Relaxed surfaces of BaNdCuTe3 (Cmcm)

Miller indices refer to the conventional cell with roughly a = 4.5 Å, b = 14.8 Å, c = 11.8 Å. A slab's termination, or an adsorbate's site, needn't be the most stable one. Unless it was free, the lattice is the bulk crystal's, which may come from another functional.

A (130) slab (8 Ba, 8 Cu, 8 Nd and 24 Te atoms), relaxed in r2SCAN:
48
Lattice="10.0828 0 0 0 11.7239 0 0 0 28.528" pbc="T T F"
Te 3.207 2.931 8.529
Cu 5.761 2.931 8.607
Ba 9.833 2.931 8.654
Te 7.102 0.79 8.884
Te 7.102 5.072 8.884
Nd 4.137 0.097 9.497
Nd 4.137 5.765 9.497
Te 1.087 6.627 9.502
Te 1.087 10.959 9.502
Te 4.84 8.793 9.817
Ba 8.431 8.793 9.977
Cu 2.231 8.793 10.552
Cu 2.962 2.931 11.202
Ba 6.924 2.931 11.817
Te 0.302 2.931 11.961
Te 4.108 0.845 12.422
Te 4.108 5.017 12.422
Nd 1.023 5.893 12.569
Nd 1.023 11.693 12.569
Te 8.091 6.682 12.847
Te 8.091 10.903 12.847
Te 1.86 8.793 13.275
Ba 5.321 8.793 13.26
Cu 9.317 8.793 13.863
Cu 9.962 2.931 14.665
Ba 3.875 2.931 15.268
Te 7.336 2.931 15.253
Te 1.105 0.821 15.681
Te 1.105 5.041 15.681
Nd 8.174 0.031 15.959
Nd 8.174 5.831 15.959
Te 5.088 6.707 16.106
Te 5.088 10.879 16.106
Te 8.894 8.793 16.567
Ba 2.272 8.793 16.711
Cu 6.234 8.793 17.326
Cu 6.965 2.931 17.976
Ba 0.765 2.931 18.551
Te 4.356 2.931 18.711
Te 8.109 0.765 19.027
Te 8.109 5.097 19.027
Nd 5.06 5.959 19.031
Nd 5.06 11.627 19.031
Te 2.094 6.652 19.645
Te 2.094 10.934 19.645
Cu 3.435 8.793 19.921
Ba 9.446 8.793 19.874
Te 5.99 8.793 19.999

A (011) slab (6 Ba, 6 Cu, 6 Nd and 18 Te atoms), relaxed in r2SCAN:
36
Lattice="4.4962 0 0 0 19.0305 0 0 0 30.2429" pbc="T T F"
Te 2.248 1.231 8.543
Cu 0 18.932 8.506
Te 0 16.328 8.659
Te 2.248 5.992 9.85
Nd 2.248 17.652 10.311
Ba 0 3.089 10.475
Nd 0 8.089 10.549
Te 2.248 10.339 10.479
Ba 0 13.019 10.811
Te 2.248 15.14 12.239
Te 0 18.829 12.382
Cu 2.248 6.006 12.471
Te 2.248 3.46 13.211
Cu 0 16.301 13.192
Te 0 7.265 13.456
Te 0 11.952 14.381
Ba 2.248 18.868 14.983
Nd 0 4.585 15.121
Nd 2.248 14.101 15.121
Ba 2.248 9.333 15.26
Te 0 16.25 15.862
Te 0 1.905 16.787
Te 2.248 5.711 17.032
Cu 0 11.9 17.05
Cu 2.248 3.164 17.771
Te 0 9.373 17.861
Te 2.248 13.061 18.004
Ba 0 15.182 19.432
Nd 0 1.082 19.694
Ba 0 6.082 19.768
Te 2.248 17.862 19.764
Nd 2.248 10.55 19.932
Te 2.248 3.179 20.393
Te 0 11.873 21.584
Te 2.248 7.939 21.7
Cu 0 9.269 21.737

A (010) slab (4 Ba, 4 Cu, 4 Nd and 12 Te atoms), relaxed in r2SCAN:
24
Lattice="4.4962 0 0 0 11.7239 0 0 0 30.831" pbc="T T F"
Ba 0 2.931 8.634
Te 2.248 0.689 9.617
Te 2.248 5.173 9.617
Te 0 8.793 10.534
Cu 2.248 2.931 11.119
Nd 0 6.046 11.759
Nd 0 11.54 11.759
Cu 2.248 8.793 12.096
Te 0 2.931 12.566
Te 2.248 6.706 13.827
Te 2.248 10.879 13.827
Ba 2.248 2.931 15.252
Ba 0 8.793 15.579
Te 0 0.844 17.004
Te 0 5.017 17.004
Te 2.248 8.793 18.265
Cu 0 2.931 18.735
Nd 2.248 0.184 19.072
Nd 2.248 5.678 19.072
Cu 0 8.793 19.712
Te 2.248 2.931 20.297
Te 0 6.551 21.214
Te 0 11.035 21.214
Ba 2.248 8.793 22.197

A (001) slab (4 Ba, 4 Cu, 4 Nd and 12 Te atoms), relaxed in r2SCAN:
24
Lattice="4.4962 0 0 0 14.9904 0 0 0 27.5239" pbc="T T F"
Te 2.248 6.594 7.918
Cu 0 7.653 8.649
Ba 0 4.165 8.771
Te 2.248 1.651 9.261
Te 0 9.631 10.242
Nd 0 0.008 10.719
Nd 2.248 7.637 10.952
Te 2.248 12.95 11.372
Te 0 5.458 11.943
Cu 2.248 14.554 13.444
Te 0 1.1 13.525
Ba 0 11.246 13.459
Te 2.248 8.595 13.999
Ba 2.248 3.751 14.065
Cu 0 7.058 14.08
Te 2.248 12.954 15.581
Te 0 5.455 16.152
Nd 0 0.142 16.572
Nd 2.248 7.504 16.805
Te 2.248 2.136 17.282
Te 0 9.146 18.263
Ba 2.248 11.66 18.752
Cu 2.248 0.158 18.875
Te 0 14.09 19.606
